Relaxed crystal structures

Ba3SnO3Te (P63mc), relaxed in r2SCAN:
{"group": "P6_3mc", "cell": {"a": 6.071, "c": 13.791}, "sites": [["Ba", "2a", 0, 0, 0.25], ["Ba", "2b", "1/3", "2/3", 0.1214], ["Ba", "2b", "1/3", "2/3", 0.3967], ["Te", "2a", 0, 0, 0.0043], ["Sn", "2b", "2/3", "1/3", 0.3306], ["O", "6c", 0.4988, 0.5012, 0.2573]]}

Ba3BeO3Te (P63/mmc), relaxed in r2SCAN:
{"group": "P6_3/mmc", "cell": {"a": 5.723, "c": 14.461}, "sites": [["Ba", "2b", 0, 0, 0.25], ["Ba", "4f", "1/3", "2/3", 0.1218], ["Te", "2a", 0, 0, 0], ["Be", "2d", "2/3", "1/3", 0.25], ["O", "6h", 0.5102, 0.0204, 0.25]]}

Ba4BeO3Te2 (P63/mmc), relaxed in r2SCAN:
{"group": "P6_3/mmc", "cell": {"a": 5.63, "c": 21.6}, "sites": [["Ba", "2c", "1/3", "2/3", 0.25], ["Ba", "4f", "2/3", "1/3", 0.1631], ["Ba", "2a", 0, 0, 0], ["Te", "4f", "1/3", "2/3", 0.08], ["Be", "2b", 0, 0, 0.25], ["O", "6h", 0.8422, 0.6844, 0.25]]}

Ba2OTe (I-42d), relaxed in r2SCANh:
{"group": "I-42d", "cell": {"a": 7.781, "c": 8.821}, "sites": [["Ba", "8d", 0.1542, 0.25, 0.125], ["O", "4a", 0, 0, 0], ["Te", "4b", 0, 0, 0.5]]}

Ba7Be2O6Te3 (R-3m), relaxed in r2SCAN:
{"group": "R-3m", "cell": {"a": 5.675, "c": 53.921}, "sites": [["Ba", "6c", 0, 0, 0.0675], ["Ba", "6c", 0, 0, 0.3005], ["Ba", "6c", 0, 0, 0.2312], ["Ba", "3b", 0, 0, 0.5], ["Te", "3a", 0, 0, 0], ["Te", "6c", 0, 0, 0.1352], ["Be", "6c", 0, 0, 0.4008], ["O", "18h", 0.4904, 0.5096, 0.0675]]}

Ba3MoO6 (Fm-3m), relaxed in BEEF-vdW:
{"group": "Fm-3m", "cell": {"a": 8.929}, "sites": [["Mo", "4a", 0, 0, 0], ["Ba", "4b", 0.5, 0.5, 0.5], ["Ba", "8c", 0.25, 0.25, 0.25], ["O", "24e", 0.2167, 0, 0]]}

Ba15Be4O12Te7 (R-3m), relaxed in r2SCAN:
{"group": "R-3m", "cell": {"a": 5.652, "c": 118.65}, "sites": [["Ba", "6c", 0, 0, 0.0307], ["Ba", "6c", 0, 0, 0.3184], ["Ba", "6c", 0, 0, 0.2868], ["Ba", "6c", 0, 0, 0.4094], ["Ba", "6c", 0, 0, 0.212], ["Ba", "6c", 0, 0, 0.1056], ["Ba", "6c", 0, 0, 0.1371], ["Ba", "3b", 0, 0, 0.5], ["Te", "3a", 0, 0, 0], ["Te", "6c", 0, 0, 0.0616], ["Te", "6c", 0, 0, 0.2429], ["Te", "6c", 0, 0, 0.1811], ["Be", "6c", 0, 0, 0.3641], ["Be", "6c", 0, 0, 0.4547], ["O", "18h", 0.4908, 0.5092, 0.0308], ["O", "18h", 0.1759, 0.8241, 0.1213]]}

Ba15Be4O12Te7 (P-3m1), relaxed in r2SCAN:
{"group": "P-3m1", "cell": {"a": 5.659, "c": 39.267}, "sites": [["Ba", "2c", 0, 0, 0.0929], ["Ba", "2d", "1/3", "2/3", 0.0452], ["Ba", "2d", "1/3", "2/3", 0.1405], ["Ba", "2c", 0, 0, 0.2786], ["Ba", "2d", "2/3", "1/3", 0.2311], ["Ba", "2d", "2/3", "1/3", 0.3264], ["Ba", "2d", "1/3", "2/3", 0.4148], ["Ba", "1b", 0, 0, 0.5], ["Te", "1a", 0, 0, 0], ["Te", "2c", 0, 0, 0.1858], ["Te", "2c", 0, 0, 0.3718], ["Te", "2d", "2/3", "1/3", 0.4576], ["Be", "2d", "2/3", "1/3", 0.0929], ["Be", "2d", "1/3", "2/3", 0.2787], ["O", "6i", 0.5094, 0.4906, 0.0929], ["O", "6i", 0.4907, 0.5093, 0.2787]]}

Ba15Be4O12Te7 (P-3m1), relaxed in r2SCAN:
{"group": "P-3m1", "cell": {"a": 5.686, "c": 41.745}, "sites": [["Ba", "2c", 0, 0, 0.087], ["Ba", "2d", "1/3", "2/3", 0.0424], ["Ba", "2d", "1/3", "2/3", 0.1317], ["Ba", "2c", 0, 0, 0.2613], ["Ba", "2d", "2/3", "1/3", 0.2163], ["Ba", "2d", "2/3", "1/3", 0.3056], ["Ba", "2d", "1/3", "2/3", 0.3878], ["Ba", "1b", 0, 0, 0.5], ["Te", "1a", 0, 0, 0], ["Te", "2c", 0, 0, 0.1741], ["Te", "2c", 0, 0, 0.3491], ["Te", "2d", "1/3", "2/3", 0.4622], ["Be", "2d", "2/3", "1/3", 0.087], ["Be", "2d", "1/3", "2/3", 0.261], ["O", "6i", 0.5097, 0.4903, 0.087], ["O", "6i", 0.4903, 0.5097, 0.261]]}
